Relaxed structures: Pnma Ru2Si(010) on P6/mmm TaB2(10-11)

2 cells of Ru2Si(010) on 6 of TaB2(10-11), with [101] along [2-1-1-3]; the film is strained by +2.0% and −0.8% in the plane and −0.7% along its normal. The learned potential PET-MAD placed the film on the substrate, for up to three pairs of terminations. DFT then relaxed up to 6 Å on each side of the interface, with the rest of the substrate held and the rest of the film rigid, and the same atoms of each slab alone.

The interface (72 B, 48 Ru, 24 Si and 36 Ta atoms), relaxed in r2SCAN+rVV10:
180
Lattice="-3.082 -8.5047 0 9.2459 0 0 0 0 35.84" pbc="T T F"
B 0.002 -6.666 6.512
B 3.084 -6.666 6.512
B 6.166 -6.666 6.512
B 1.543 -2.414 6.512
B 4.625 -2.414 6.512
B 7.707 -2.414 6.512
B -1.54 -6.013 6.787
B 1.542 -6.013 6.787
B 4.624 -6.013 6.787
B 0.001 -1.761 6.787
B 3.083 -1.761 6.787
B 6.165 -1.761 6.787
Ta -1.54 -8.447 6.918
Ta 1.542 -8.447 6.918
Ta 4.624 -8.447 6.918
Ta 0.001 -4.194 6.918
Ta 3.083 -4.194 6.918
Ta 6.165 -4.194 6.918
B -1.54 -4.918 8.553
B 1.542 -4.918 8.553
B 4.624 -4.918 8.553
B 0.001 -0.666 8.553
B 3.083 -0.666 8.553
B 6.165 -0.666 8.553
Ta 0.001 -6.734 8.909
Ta 3.083 -6.734 8.909
Ta 6.165 -6.734 8.909
Ta 1.542 -2.481 8.909
Ta 4.624 -2.481 8.909
Ta 7.706 -2.481 8.909
B 0 -4.327 9.232
B 3.082 -4.327 9.232
B 6.164 -4.327 9.232
B 1.541 -0.075 9.232
B 4.623 -0.075 9.232
B 7.705 -0.075 9.232
B -1.541 -7.432 10.623
B 1.541 -7.432 10.623
B 4.623 -7.432 10.623
B 0 -3.18 10.623
B 3.082 -3.18 10.623
B 6.164 -3.18 10.623
Ta -1.541 -5.023 10.966
Ta 1.541 -5.023 10.966
Ta 4.623 -5.023 10.966
Ta 0 -0.771 10.966
Ta 3.082 -0.771 10.966
Ta 6.164 -0.771 10.966
B 0 -6.873 11.314
B 3.082 -6.873 11.314
B 6.164 -6.873 11.314
B 1.541 -2.62 11.314
B 4.623 -2.62 11.314
B 7.705 -2.62 11.314
B 0 -5.756 12.7
B 3.082 -5.756 12.7
B 6.164 -5.756 12.7
B 1.541 -1.504 12.7
B 4.623 -1.504 12.7
B 7.705 -1.504 12.7
Ta -1.549 -7.599 13.023
Ta 1.535 -7.596 13.028
Ta 4.619 -7.599 13.029
Ta 3.075 -3.353 13.043
Ta -0.007 -3.348 13.041
Ta 6.153 -3.342 13.028
B -1.543 -5.184 13.38
B 1.549 -5.189 13.397
B 4.617 -5.188 13.397
B 0 -0.939 13.388
B 3.076 -0.94 13.394
B 6.165 -0.935 13.388
B -0.007 -8.32 14.769
B 3.071 -8.316 14.765
B 6.153 -8.331 14.776
B 1.53 -4.07 14.795
B 4.604 -4.085 14.81
B 7.691 -4.068 14.765
Ta -0.01 -5.904 15.073
Ta 6.15 -5.93 15.124
Ta 1.539 -1.671 15.145
Ta 4.602 -1.685 15.128
Ta 7.698 -1.675 15.12
Ta 3.072 -5.93 15.152
B -1.546 -7.765 15.459
B 1.531 -7.754 15.459
B 4.611 -7.758 15.481
B -0.013 -3.492 15.483
B 3.067 -3.522 15.516
B 6.143 -3.516 15.464
B -1.507 -6.605 16.824
B 6.121 -2.364 16.812
B 1.549 -6.631 16.867
B 4.639 -6.602 16.919
B -0.031 -2.387 16.942
B 3.034 -2.337 16.884
Ta 3.071 -8.497 17.11
Ta -0.003 -8.444 17.138
Ta 6.144 -8.444 17.133
Ta 7.688 -4.228 17.087
Ta 1.521 -4.196 17.167
Ta 4.586 -4.228 17.229
B 0.064 -6.021 17.477
B 6.243 -5.995 17.522
B 7.644 -1.829 17.544
B 4.539 -1.769 17.559
B 3.07 -6.122 17.675
B 1.403 -1.76 17.721
Ru -1.256 -6.592 19.026
Ru 5.952 -2.43 18.991
Ru 2.958 -2.186 19.108
Ru 5.193 -6.653 19.183
Ru -0.459 -2.96 19.241
Ru 3.104 -4.939 19.441
Si 7.595 -0.738 19.4
Ru 2.733 -7.621 19.504
Si 0.643 -5.125 19.504
Si 6.648 -4.611 19.514
Ru 0.711 -0.488 19.572
Si 0.467 -8.407 19.691
Si -2.42 -7.008 21.312
Ru 1.505 -3.817 21.339
Ru 4.686 -8.231 21.443
Ru 0.851 -6.664 21.353
Ru -1.138 -4.89 21.358
Ru 5.269 -4.673 21.37
Si 3.733 -2.847 21.383
Ru 5.048 -0.709 21.415
Si 3.333 -6.214 21.462
Ru 7.021 -2.453 21.464
Si 0.117 -1.886 21.466
Ru 2.308 -0.483 21.602
Ru -1.043 -6.871 23.336
Si 0.958 -5.271 23.347
Ru 2.772 -7.473 23.376
Ru 5.435 -6.553 23.41
Ru 3.394 -4.751 23.415
Si 6.76 -4.446 23.375
Ru -0.323 -3.203 23.412
Ru 5.097 -2.647 23.386
Si 7.108 -1.072 23.409
Ru 2.316 -2.333 23.46
Ru 0.333 -0.49 23.454
Si 3.756 -0.186 23.465
Ru 4.573 -8.302 25.377
Si -2.474 -7.058 25.381
Ru 0.903 -6.732 25.406
Si 3.369 -6.176 25.391
Ru -1.126 -4.937 25.407
Ru 5.358 -4.596 25.38
Ru 1.491 -4.049 25.377
Si 3.69 -2.805 25.381
Ru 7.067 -2.479 25.406
Si 0.287 -1.924 25.391
Ru 5.038 -0.685 25.407
Ru 2.276 -0.344 25.38
Ru 5.389 -6.585 27.309
Ru 3.427 -4.74 27.322
Ru 2.307 -2.332 27.309
Ru 0.345 -0.488 27.322
Ru 2.77 -7.463 27.402
Ru -1.035 -6.867 27.401
Si 0.995 -5.251 27.398
Si 6.696 -4.479 27.399
Ru -0.312 -3.21 27.402
Ru 5.129 -2.615 27.401
Si 7.159 -0.999 27.398
Si 3.614 -0.227 27.399
Ru 0.869 -6.725 29.239
Ru 7.033 -2.473 29.239
Si -2.445 -6.951 29.329
Ru -1.113 -4.909 29.256
Si 3.719 -2.699 29.329
Ru 5.051 -0.657 29.256
Ru 4.711 -8.239 29.362
Si 3.238 -6.159 29.35
Ru 5.273 -4.747 29.356
Ru 1.629 -3.986 29.362
Si 0.156 -1.907 29.35
Ru 2.191 -0.494 29.356

The strained slab of Pnma Ru2Si(010) alone (48 Ru and 24 Si atoms), relaxed in r2SCAN+rVV10:
72
Lattice="-3.082 -8.5047 0 9.2459 0 0 0 0 23.04" pbc="T T F"
Ru 2.631 -7.561 6.541
Si 1.038 -5.346 6.543
Ru -0.451 -3.308 6.541
Si 7.202 -1.094 6.543
Ru -1.002 -6.776 6.554
Si 6.696 -4.584 6.566
Ru 5.162 -2.524 6.554
Si 3.614 -0.331 6.566
Ru 5.408 -6.651 6.664
Ru 3.426 -4.838 6.68
Ru 2.326 -2.398 6.664
Ru 0.344 -0.586 6.68
Ru 4.585 -8.343 8.525
Si -2.427 -7.071 8.524
Si 3.288 -6.291 8.523
Ru 5.332 -4.668 8.527
Ru 1.503 -4.09 8.525
Si 3.736 -2.819 8.524
Si 0.207 -2.038 8.523
Ru 2.25 -0.415 8.527
Ru 0.837 -6.785 8.576
Ru -1.122 -4.937 8.594
Ru 7.001 -2.533 8.577
Ru 5.042 -0.685 8.593
Ru 2.771 -7.495 10.534
Ru -1.071 -6.93 10.525
Ru 5.402 -6.627 10.513
Si 0.939 -5.39 10.529
Ru 3.397 -4.816 10.513
Si 6.762 -4.516 10.543
Ru -0.311 -3.243 10.534
Ru 5.093 -2.677 10.525
Ru 2.321 -2.374 10.513
Si 7.103 -1.137 10.529
Ru 0.315 -0.564 10.513
Si 3.68 -0.264 10.543
Ru 4.556 -8.352 12.5
Si -2.49 -7.108 12.504
Ru 0.886 -6.782 12.528
Si 3.352 -6.226 12.513
Ru -1.143 -4.987 12.529
Ru 5.341 -4.646 12.502
Ru 1.474 -4.1 12.5
Si 3.674 -2.855 12.504
Ru 7.05 -2.53 12.528
Si 0.27 -1.974 12.513
Ru 5.021 -0.735 12.529
Ru 2.259 -0.394 12.502
Ru 5.372 -6.635 14.431
Ru 3.411 -4.79 14.444
Ru 2.29 -2.383 14.431
Ru 0.329 -0.538 14.444
Ru 2.753 -7.513 14.525
Ru -1.052 -6.917 14.523
Si 0.978 -5.302 14.52
Si 6.679 -4.529 14.522
Ru -0.329 -3.261 14.525
Ru 5.112 -2.665 14.523
Si 7.142 -1.049 14.52
Si 3.597 -0.277 14.522
Ru 0.852 -6.776 16.361
Ru -1.13 -4.959 16.379
Ru 7.016 -2.523 16.361
Ru 5.034 -0.707 16.379
Ru 4.694 -8.289 16.484
Si -2.462 -7.001 16.451
Si 3.222 -6.21 16.473
Ru 5.256 -4.797 16.478
Ru 1.612 -4.036 16.484
Si 3.702 -2.749 16.451
Si 0.14 -1.957 16.473
Ru 2.175 -0.545 16.478
